Relaxed surfaces of V3Ni9Zn2Cu2 (P21/m)

Miller indices refer to the conventional cell with roughly a = 4.4 Å, b = 5.0 Å, c = 16.6 Å, beta = 96.0°. A slab's termination, or an adsorbate's site, needn't be the most stable one. Unless it was free, the lattice is the bulk crystal's, which may come from another functional.

A (001) slab (4 Cu, 18 Ni, 6 V and 4 Zn atoms), relaxed in RPBE:
32
Lattice="4.4589 0 0 0 5.0941 0 0 0 29.1832" pbc="T T F"
Zn 2.109 3.821 7.138
Zn 2.116 1.274 7.27
Cu 4.346 2.553 7.349
Cu 4.346 5.088 7.349
Ni 1.37 2.55 9.445
Ni 1.37 5.091 9.445
Ni 3.616 1.274 9.457
V 3.602 3.821 9.538
Ni 2.821 0.001 11.513
V 0.581 1.274 11.465
Ni 2.821 2.546 11.513
Ni 0.611 3.821 11.491
Ni 4.282 0.001 13.553
Ni 2.043 1.274 13.572
Ni 4.282 2.546 13.553
V 2.05 3.821 13.594
V 3.49 1.274 15.589
Ni 1.259 2.548 15.63
Ni 3.497 3.821 15.611
Ni 1.259 5.093 15.63
Ni 0.47 1.274 17.692
Ni 2.719 2.548 17.67
V 0.5 3.821 17.718
Ni 2.719 5.093 17.67
V 1.938 1.274 19.645
Ni 4.17 0.003 19.738
Ni 4.17 2.544 19.738
Ni 1.924 3.821 19.726
Cu 1.194 0.006 21.834
Cu 1.194 2.541 21.834
Zn 3.424 3.821 21.913
Zn 3.432 1.274 22.045

A (001) slab with H added as an adsorbate (8 Cu, 1 H, 36 Ni, 12 V and 8 Zn atoms), relaxed in RPBE with the first 32 atoms held:
65
Lattice="4.4589 5.0941 0 -4.4589 5.0941 0 0 0 29.1832" pbc="T T F"
Zn -2.35 3.821 5.888
Zn 2.109 3.821 5.888
Zn -2.343 6.368 6.02
Zn 2.116 6.368 6.02
Cu -0.113 2.553 6.099
Cu -0.113 5.088 6.099
Cu 4.346 5.088 6.099
Cu -0.113 7.647 6.099
Ni -0.843 1.274 8.207
Ni 1.37 2.55 8.195
Ni -3.089 5.091 8.195
Ni 1.37 5.091 8.195
Ni -0.843 6.368 8.207
Ni 1.37 7.644 8.195
V -0.857 3.821 8.288
V -0.857 8.915 8.288
V 0.581 1.274 10.215
Ni 0.611 3.821 10.241
V 0.581 6.368 10.215
Ni 0.611 8.915 10.241
Ni -1.638 2.546 10.263
Ni -1.638 5.095 10.263
Ni 2.821 5.095 10.263
Ni -1.638 7.64 10.263
Ni -0.177 2.546 12.303
V -2.409 3.821 12.344
V 2.05 3.821 12.344
Ni -0.177 5.095 12.303
Ni 4.282 5.095 12.303
Ni -2.416 6.368 12.322
Ni 2.043 6.368 12.322
Ni -0.177 7.64 12.303
V -0.968 1.274 14.342
V -0.968 6.368 14.342
Ni 1.261 2.549 14.378
Ni -0.961 3.821 14.362
Ni -3.198 5.095 14.379
Ni 1.26 5.093 14.378
Ni 1.261 7.642 14.379
Ni -0.962 8.915 14.359
Ni 0.473 1.276 16.44
Ni -1.738 2.547 16.423
Ni -1.738 5.097 16.422
Ni 2.719 5.095 16.417
Ni 0.473 6.368 16.441
Ni -1.74 7.643 16.417
V 0.498 3.822 16.469
V 0.507 8.916 16.462
V -2.53 6.384 18.416
V 1.929 6.355 18.416
Ni -0.285 2.541 18.491
Ni -2.537 3.823 18.475
Ni 1.921 3.823 18.469
Ni -0.285 5.104 18.491
Ni 4.174 5.097 18.472
Ni -0.285 7.643 18.473
Cu 1.199 2.567 20.639
Zn -1.053 3.823 20.633
Cu -3.248 5.109 20.591
Cu 1.198 5.079 20.64
Cu 1.211 7.631 20.59
Zn -0.988 8.917 20.625
Zn -1.022 1.246 20.744
Zn -1.021 6.4 20.745
H 0.598 3.823 21.681

A (001) slab with H added as an adsorbate (8 Cu, 1 H, 36 Ni, 12 V and 8 Zn atoms), relaxed in RPBE with the first 32 atoms held:
65
Lattice="4.4589 5.0941 0 -4.4589 5.0941 0 0 0 29.1832" pbc="T T F"
Zn -2.35 3.821 5.888
Zn 2.109 3.821 5.888
Zn -2.343 6.368 6.02
Zn 2.116 6.368 6.02
Cu -0.113 2.553 6.099
Cu -0.113 5.088 6.099
Cu 4.346 5.088 6.099
Cu -0.113 7.647 6.099
Ni -0.843 1.274 8.207
Ni 1.37 2.55 8.195
Ni -3.089 5.091 8.195
Ni 1.37 5.091 8.195
Ni -0.843 6.368 8.207
Ni 1.37 7.644 8.195
V -0.857 3.821 8.288
V -0.857 8.915 8.288
V 0.581 1.274 10.215
Ni 0.611 3.821 10.241
V 0.581 6.368 10.215
Ni 0.611 8.915 10.241
Ni -1.638 2.546 10.263
Ni -1.638 5.095 10.263
Ni 2.821 5.095 10.263
Ni -1.638 7.64 10.263
Ni -0.177 2.546 12.303
V -2.409 3.821 12.344
V 2.05 3.821 12.344
Ni -0.177 5.095 12.303
Ni 4.282 5.095 12.303
Ni -2.416 6.368 12.322
Ni 2.043 6.368 12.322
Ni -0.177 7.64 12.303
V -0.967 1.275 14.337
V -0.968 6.369 14.336
Ni 1.263 2.548 14.383
Ni -0.959 3.823 14.359
Ni -3.201 5.094 14.383
Ni 1.26 5.094 14.377
Ni 1.26 7.643 14.38
Ni -0.96 8.912 14.361
Ni 0.475 1.282 16.447
Ni -1.739 2.554 16.416
Ni -1.74 5.095 16.418
Ni 2.72 5.091 16.413
Ni 0.463 6.367 16.444
Ni -1.728 7.641 16.431
V 0.503 3.82 16.465
V 0.501 8.919 16.477
V -2.516 6.363 18.402
V 1.946 6.369 18.364
Ni -0.293 2.535 18.497
Ni -2.525 3.832 18.479
Ni 1.931 3.821 18.462
Ni -0.286 5.091 18.484
Ni 4.172 5.097 18.487
Ni -0.26 7.631 18.524
Cu 1.209 2.552 20.575
Cu -3.278 5.134 20.583
Cu 1.182 5.093 20.556
Cu 1.197 7.658 20.621
Zn -1.023 3.851 20.665
Zn -1.038 8.925 20.659
Zn -1.03 1.272 20.772
Zn -1.025 6.383 20.791
H -2.019 2.657 21.737

A (001) slab with S added as an adsorbate (8 Cu, 36 Ni, 1 S, 12 V and 8 Zn atoms), relaxed in RPBE with the first 32 atoms held:
65
Lattice="4.4589 5.0941 0 -4.4589 5.0941 0 0 0 29.1832" pbc="T T F"
Zn -2.35 3.821 5.888
Zn 2.109 3.821 5.888
Zn -2.343 6.368 6.02
Zn 2.116 6.368 6.02
Cu -0.113 2.553 6.099
Cu -0.113 5.088 6.099
Cu 4.346 5.088 6.099
Cu -0.113 7.647 6.099
Ni -0.843 1.274 8.207
Ni 1.37 2.55 8.195
Ni -3.089 5.091 8.195
Ni 1.37 5.091 8.195
Ni -0.843 6.368 8.207
Ni 1.37 7.644 8.195
V -0.857 3.821 8.288
V -0.857 8.915 8.288
V 0.581 1.274 10.215
Ni 0.611 3.821 10.241
V 0.581 6.368 10.215
Ni 0.611 8.915 10.241
Ni -1.638 2.546 10.263
Ni -1.638 5.095 10.263
Ni 2.821 5.095 10.263
Ni -1.638 7.64 10.263
Ni -0.177 2.546 12.303
V -2.409 3.821 12.344
V 2.05 3.821 12.344
Ni -0.177 5.095 12.303
Ni 4.282 5.095 12.303
Ni -2.416 6.368 12.322
Ni 2.043 6.368 12.322
Ni -0.177 7.64 12.303
V -0.97 1.274 14.341
V -0.97 6.367 14.341
Ni 1.259 2.548 14.379
Ni -0.961 3.821 14.361
Ni -3.199 5.095 14.379
Ni 1.259 5.093 14.379
Ni 1.26 7.64 14.379
Ni -0.963 8.915 14.36
Ni 0.473 1.275 16.446
Ni -1.733 2.546 16.418
Ni -1.733 5.095 16.418
Ni 2.716 5.094 16.417
Ni 0.473 6.366 16.446
Ni -1.743 7.641 16.417
V 0.498 3.821 16.479
V 0.506 8.915 16.462
V -2.52 6.379 18.423
V 1.939 6.357 18.423
Ni -0.273 2.537 18.5
Ni -2.524 3.821 18.47
Ni 1.925 3.821 18.476
Ni -0.273 5.104 18.5
Ni 4.167 5.091 18.464
Ni -0.292 7.645 18.464
Zn -1.14 3.821 20.635
Cu -3.29 5.104 20.563
Cu 1.169 7.632 20.563
Zn -1.007 8.915 20.626
Zn -1.022 1.258 20.74
Cu 1.221 2.522 20.681
Cu 1.221 5.119 20.681
Zn -1.022 6.383 20.74
S 0.37 3.821 22.388

A (001) slab with S added as an adsorbate (8 Cu, 36 Ni, 1 S, 12 V and 8 Zn atoms), relaxed in RPBE with the first 32 atoms held:
65
Lattice="4.4589 5.0941 0 -4.4589 5.0941 0 0 0 29.1832" pbc="T T F"
Zn -2.35 3.821 5.888
Zn 2.109 3.821 5.888
Zn -2.343 6.368 6.02
Zn 2.116 6.368 6.02
Cu -0.113 2.553 6.099
Cu -0.113 5.088 6.099
Cu 4.346 5.088 6.099
Cu -0.113 7.647 6.099
Ni -0.843 1.274 8.207
Ni 1.37 2.55 8.195
Ni -3.089 5.091 8.195
Ni 1.37 5.091 8.195
Ni -0.843 6.368 8.207
Ni 1.37 7.644 8.195
V -0.857 3.821 8.288
V -0.857 8.915 8.288
V 0.581 1.274 10.215
Ni 0.611 3.821 10.241
V 0.581 6.368 10.215
Ni 0.611 8.915 10.241
Ni -1.638 2.546 10.263
Ni -1.638 5.095 10.263
Ni 2.821 5.095 10.263
Ni -1.638 7.64 10.263
Ni -0.177 2.546 12.303
V -2.409 3.821 12.344
V 2.05 3.821 12.344
Ni -0.177 5.095 12.303
Ni 4.282 5.095 12.303
Ni -2.416 6.368 12.322
Ni 2.043 6.368 12.322
Ni -0.177 7.64 12.303
V -0.968 1.274 14.331
V -0.966 6.368 14.338
Ni 1.264 2.552 14.375
Ni -0.957 3.816 14.365
Ni -3.195 5.089 14.375
Ni 1.259 5.095 14.385
Ni 1.259 7.64 14.385
Ni -0.957 8.919 14.365
Ni 0.467 1.274 16.418
Ni -1.74 2.548 16.432
Ni -1.738 5.091 16.425
Ni 2.719 5.093 16.432
Ni -1.738 7.644 16.425
V 0.5 3.828 16.469
Ni 0.471 6.368 16.457
V 0.5 8.907 16.469
V -2.53 6.368 18.345
V 1.96 6.368 18.392
Ni -0.271 2.529 18.487
Ni -2.545 3.823 18.483
Ni 1.914 3.818 18.483
Ni -0.298 5.11 18.513
Ni 4.188 5.112 18.487
Ni -0.298 7.625 18.513
Cu 1.169 2.571 20.604
Zn -1.042 3.816 20.557
Cu -3.29 5.07 20.604
Cu 1.202 5.108 20.592
Cu 1.202 7.628 20.592
Zn -1.042 8.919 20.557
Zn -1.048 1.274 20.741
Zn -0.956 6.368 20.877
S -2.765 6.368 22.389

A (001) slab with S added as an adsorbate (8 Cu, 36 Ni, 1 S, 12 V and 8 Zn atoms), relaxed in RPBE with the first 32 atoms held:
65
Lattice="4.4589 5.0941 0 -4.4589 5.0941 0 0 0 29.1832" pbc="T T F"
Zn -2.35 3.821 5.888
Zn 2.109 3.821 5.888
Zn -2.343 6.368 6.02
Zn 2.116 6.368 6.02
Cu -0.113 2.553 6.099
Cu -0.113 5.088 6.099
Cu 4.346 5.088 6.099
Cu -0.113 7.647 6.099
Ni -0.843 1.274 8.207
Ni 1.37 2.55 8.195
Ni -3.089 5.091 8.195
Ni 1.37 5.091 8.195
Ni -0.843 6.368 8.207
Ni 1.37 7.644 8.195
V -0.857 3.821 8.288
V -0.857 8.915 8.288
V 0.581 1.274 10.215
Ni 0.611 3.821 10.241
V 0.581 6.368 10.215
Ni 0.611 8.915 10.241
Ni -1.638 2.546 10.263
Ni -1.638 5.095 10.263
Ni 2.821 5.095 10.263
Ni -1.638 7.64 10.263
Ni -0.177 2.546 12.303
V -2.409 3.821 12.344
V 2.05 3.821 12.344
Ni -0.177 5.095 12.303
Ni 4.282 5.095 12.303
Ni -2.416 6.368 12.322
Ni 2.043 6.368 12.322
Ni -0.177 7.64 12.303
V -0.966 1.274 14.34
V -0.97 6.367 14.342
Ni 1.26 2.547 14.381
Ni -0.96 3.823 14.364
Ni -3.199 5.095 14.381
Ni 1.26 5.091 14.375
Ni 1.262 7.64 14.378
Ni -0.962 8.912 14.357
Ni -1.732 2.548 16.418
Ni -1.743 5.1 16.428
Ni 2.718 5.091 16.406
Ni 0.476 6.357 16.435
Ni -1.741 7.641 16.422
Ni 0.472 1.276 16.451
V 0.494 3.818 16.474
V 0.502 8.908 16.461
Ni 4.167 5.076 18.447
V -2.494 6.37 18.444
V 1.945 6.352 18.397
Ni -0.274 2.534 18.501
Ni -2.529 3.82 18.471
Ni 1.921 3.826 18.469
Ni -0.279 5.099 18.502
Ni -0.295 7.617 18.471
Cu 1.154 7.595 20.543
Cu 1.199 2.519 20.61
Zn -1.123 3.739 20.601
Cu -3.31 5.078 20.558
Cu 1.233 5.082 20.625
Zn -1.025 8.846 20.598
Zn -1.022 1.2 20.723
Zn -1.082 6.332 21.03
S -0.076 4.669 22.452
